Relaxed structures from a DFT study of P substituting for Al at the Σ5 (310)[001] symmetric tilt grain boundary in CsCl-type RuAl

They can include metastable forms and reference structures, such as a clean host or a free molecule. Learned potentials proposed many of the starting structures, and made any amorphous part.

A slab (Al77PRu78, net moment 1.6 μB), relaxed in r2SCAN with the first 24 atoms held:
156
Lattice="8.9491 0 0 0 9.4332 0 0 0 37.64" pbc="T T F"
Al 0.002 8.624 17.707
Al 2.985 8.624 17.707
Al 5.968 8.624 17.707
Ru 1.493 3.805 18.046
Ru 4.476 3.805 18.046
Ru 7.459 3.805 18.046
Al 0.002 1.776 18.647
Al 2.985 1.776 18.647
Al 5.968 1.776 18.647
Ru 0.002 6.536 18.913
Ru 2.985 6.536 18.913
Ru 5.968 6.536 18.913
Ru 1.493 8.679 19.827
Ru 4.476 8.679 19.827
Ru 7.459 8.679 19.827
Al 0.002 4.094 20.071
Al 2.985 4.094 20.071
Al 5.968 4.094 20.071
Ru 1.493 5.921 20.908
Ru 4.476 5.921 20.908
Ru 7.459 5.921 20.908
Al 0.002 0.979 21.171
Al 2.985 0.979 21.171
Al 5.968 0.979 21.171
Ru 0.003 2.744 6.478
Ru 3.014 2.725 6.492
Ru 5.941 2.725 6.492
Ru 4.478 0.94 7.482
Ru 1.49 0.95 7.492
Ru 7.467 0.95 7.492
Al 0.002 5.387 7.609
Al 2.978 5.395 7.607
Al 5.976 5.395 7.608
Ru 1.494 3.553 8.385
Ru 4.477 3.559 8.379
Ru 7.46 3.553 8.384
Al 0.003 8.407 8.428
Al 2.979 8.403 8.437
Al 5.975 8.403 8.437
Ru 1.492 6.487 9.236
Ru 4.477 6.486 9.233
Ru 7.463 6.487 9.237
Al 0.003 1.702 9.437
Al 2.983 1.7 9.435
Al 5.971 1.7 9.435
Al 0.002 4.638 10.334
Al 2.983 4.64 10.336
Al 5.971 4.64 10.336
Ru 1.493 9.276 10.321
Ru 4.477 9.276 10.316
Ru 7.462 9.276 10.321
Ru 1.494 2.732 11.22
Ru 4.477 2.733 11.215
Ru 7.459 2.732 11.22
Al 0.002 7.401 11.218
Al 2.985 7.401 11.216
Al 5.969 7.401 11.216
Al 0.002 0.844 12.197
Al 2.986 0.844 12.194
Al 5.967 0.844 12.194
Ru 1.493 5.554 12.2
Ru 4.476 5.555 12.199
Ru 7.46 5.554 12.2
Al 0.002 3.636 13.099
Al 2.986 3.637 13.097
Al 5.967 3.637 13.097
Ru 1.494 8.38 13.118
Ru 4.476 8.38 13.118
Ru 7.459 8.38 13.119
Ru 1.494 1.783 14.085
Ru 4.476 1.783 14.085
Ru 7.458 1.783 14.085
Al 0.002 6.535 14.093
Al 2.985 6.534 14.093
Al 5.967 6.534 14.093
Ru 1.493 4.601 14.954
Ru 4.476 4.601 14.954
Ru 7.459 4.601 14.954
Al 0.002 9.306 14.994
Al 2.985 9.306 14.994
Al 5.967 9.306 14.994
Al 0.002 2.809 15.983
Al 2.985 2.809 15.983
Al 5.968 2.809 15.983
Ru 1.493 7.439 16.049
Ru 4.476 7.439 16.049
Ru 7.459 7.439 16.049
Al 0.001 5.479 16.72
Al 2.984 5.479 16.72
Al 5.968 5.479 16.721
Ru 1.494 0.942 16.873
Ru 4.476 0.942 16.872
Ru 7.46 0.942 16.873
Ru 1.494 2.959 21.755
Ru 4.476 2.957 21.753
Ru 7.459 2.959 21.755
Al 0.002 7.747 21.856
Al 2.982 7.746 21.857
Al 5.97 7.746 21.856
Al 0.002 4.814 22.831
Al 2.987 4.814 22.829
Al 5.965 4.814 22.829
Ru 1.493 0.107 22.901
Ru 4.476 0.101 22.893
Ru 7.46 0.107 22.901
Ru 1.49 6.715 23.716
Ru 4.476 6.715 23.712
Ru 7.462 6.715 23.715
Al 0.002 2.025 23.754
Al 2.986 2.021 23.754
Al 5.967 2.021 23.754
Ru 1.499 3.869 24.688
Ru 4.476 3.865 24.692
Ru 7.454 3.869 24.688
Al 0.002 8.56 24.756
Al 2.989 8.56 24.752
Al 5.964 8.56 24.752
Al 0.002 5.774 25.602
Al 2.984 5.786 25.59
Al 5.97 5.787 25.59
Ru 1.496 1.036 25.67
Ru 4.476 1.04 25.654
Ru 7.459 1.037 25.67
Al 0.002 2.889 26.534
Al 2.974 2.899 26.596
Al 5.98 2.898 26.596
Ru 1.498 7.635 26.607
Ru 4.477 7.636 26.613
Ru 7.456 7.635 26.607
Ru 4.477 4.8 27.427
Al 2.975 0.087 27.545
Al 5.979 0.087 27.544
Ru 1.468 4.775 27.482
Ru 7.485 4.776 27.483
Al 0.003 0.111 27.555
Al 0.003 6.697 28.415
Ru 4.477 1.97 28.524
Al 2.987 6.628 28.453
Al 5.966 6.629 28.452
Ru 1.441 2.108 28.664
Ru 7.514 2.108 28.662
P 0.002 3.986 29.144
Al 3.086 3.879 29.325
Al 5.868 3.878 29.323
Ru 1.495 8.537 29.496
Ru 4.477 8.538 29.498
Ru 7.46 8.536 29.494
Al 0.002 0.869 30.241
Al 2.99 0.931 30.178
Al 5.965 0.931 30.176
Ru 1.446 5.544 30.253
Ru 7.508 5.544 30.253
Ru 4.479 5.67 30.349
Al 0.002 7.355 31.108
Al 2.949 7.385 31.118
Al 6.005 7.387 31.117

A slab (Al77PRu78, net moment 1.6 μB), relaxed in r2SCAN with the first 24 atoms held:
156
Lattice="8.9491 0 0 0 9.4332 0 0 0 37.64" pbc="T T F"
Al 0.002 8.624 17.707
Al 2.985 8.624 17.707
Al 5.968 8.624 17.707
Ru 1.493 3.805 18.046
Ru 4.476 3.805 18.046
Ru 7.459 3.805 18.046
Al 0.002 1.776 18.647
Al 2.985 1.776 18.647
Al 5.968 1.776 18.647
Ru 0.002 6.536 18.913
Ru 2.985 6.536 18.913
Ru 5.968 6.536 18.913
Ru 1.493 8.679 19.827
Ru 4.476 8.679 19.827
Ru 7.459 8.679 19.827
Al 0.002 4.094 20.071
Al 2.985 4.094 20.071
Al 5.968 4.094 20.071
Ru 1.493 5.921 20.908
Ru 4.476 5.921 20.908
Ru 7.459 5.921 20.908
Al 0.002 0.979 21.171
Al 2.985 0.979 21.171
Al 5.968 0.979 21.171
Ru 0.004 2.744 6.478
Ru 3.014 2.725 6.492
Ru 5.941 2.725 6.492
Ru 4.478 0.941 7.482
Ru 1.49 0.95 7.492
Ru 7.466 0.95 7.492
Al 0.002 5.388 7.609
Al 2.978 5.395 7.607
Al 5.976 5.395 7.608
Ru 1.494 3.553 8.384
Ru 4.477 3.56 8.379
Ru 7.46 3.553 8.384
Al 0.003 8.407 8.428
Al 2.979 8.403 8.437
Al 5.975 8.403 8.437
Ru 1.492 6.488 9.236
Ru 4.477 6.486 9.234
Ru 7.463 6.488 9.237
Al 0.003 1.703 9.437
Al 2.983 1.701 9.435
Al 5.971 1.701 9.435
Al 0.002 4.638 10.334
Al 2.983 4.641 10.336
Al 5.971 4.641 10.336
Ru 1.493 9.276 10.321
Ru 4.477 9.276 10.316
Ru 7.462 9.277 10.321
Ru 1.494 2.732 11.22
Ru 4.477 2.733 11.215
Ru 7.459 2.732 11.22
Al 0.002 7.401 11.218
Al 2.985 7.401 11.216
Al 5.969 7.401 11.216
Al 0.002 0.844 12.197
Al 2.986 0.844 12.194
Al 5.967 0.844 12.194
Ru 1.493 5.554 12.2
Ru 4.476 5.555 12.199
Ru 7.46 5.554 12.2
Al 0.002 3.636 13.099
Al 2.986 3.637 13.097
Al 5.967 3.637 13.097
Ru 1.494 8.38 13.118
Ru 4.476 8.38 13.118
Ru 7.459 8.38 13.119
Ru 1.494 1.783 14.085
Ru 4.476 1.783 14.085
Ru 7.458 1.783 14.085
Al 0.002 6.535 14.093
Al 2.985 6.535 14.093
Al 5.967 6.535 14.092
Ru 1.493 4.601 14.954
Ru 4.476 4.601 14.954
Ru 7.459 4.601 14.954
Al 0.002 9.306 14.994
Al 2.985 9.306 14.994
Al 5.967 9.306 14.994
Al 0.002 2.809 15.983
Al 2.985 2.809 15.983
Al 5.968 2.809 15.983
Ru 1.493 7.439 16.049
Ru 4.476 7.439 16.049
Ru 7.459 7.439 16.049
Al 0.001 5.479 16.72
Al 2.984 5.479 16.72
Al 5.968 5.479 16.72
Ru 1.494 0.942 16.872
Ru 4.476 0.942 16.873
Ru 7.46 0.942 16.872
Ru 1.493 2.96 21.757
Ru 4.476 2.959 21.756
Ru 7.46 2.96 21.757
Al 0.002 7.743 21.86
Al 2.985 7.743 21.86
Al 5.968 7.743 21.86
Al 0.002 4.819 22.831
Al 2.984 4.819 22.83
Al 5.969 4.819 22.831
Ru 1.493 0.103 22.896
Ru 4.476 0.104 22.895
Ru 7.459 0.103 22.896
Ru 1.492 6.716 23.724
Ru 4.476 6.714 23.721
Ru 7.46 6.716 23.724
Al 0.003 2.025 23.751
Al 2.983 2.026 23.75
Al 5.971 2.026 23.75
Ru 1.494 3.871 24.692
Ru 4.477 3.871 24.69
Ru 7.46 3.871 24.692
Al 0.002 8.561 24.755
Al 2.987 8.562 24.752
Al 5.966 8.562 24.752
Ru 4.478 1.046 25.644
Al 0.003 5.779 25.613
Al 2.983 5.778 25.609
Al 5.972 5.778 25.609
Ru 1.492 1.041 25.651
Ru 7.464 1.041 25.652
Al 0.004 2.916 26.588
Al 2.988 2.913 26.586
Al 5.967 2.912 26.586
Ru 1.5 7.646 26.616
Ru 4.478 7.635 26.61
Ru 7.455 7.646 26.617
Al 0.004 0.089 27.546
Al 2.986 0.094 27.53
Al 5.97 0.094 27.53
Ru 1.499 4.803 27.475
Ru 4.478 4.806 27.464
Ru 7.457 4.802 27.475
Al 0.003 6.643 28.401
Ru 1.498 2.003 28.539
Ru 4.478 2 28.547
Ru 7.459 2.003 28.54
Al 2.989 6.653 28.462
Al 5.967 6.652 28.462
Al 0.004 3.894 29.349
Al 2.996 3.885 29.338
Al 5.958 3.885 29.338
Ru 4.479 8.569 29.463
Ru 1.456 8.541 29.565
Ru 7.501 8.542 29.567
Al 2.979 0.947 30.173
Al 5.976 0.948 30.173
Al 0.005 1.016 30.171
Ru 1.476 5.72 30.335
Ru 4.478 5.669 30.348
Ru 7.482 5.718 30.335
P 0.002 7.33 30.95
Al 3.057 7.463 31.137
Al 5.9 7.461 31.137
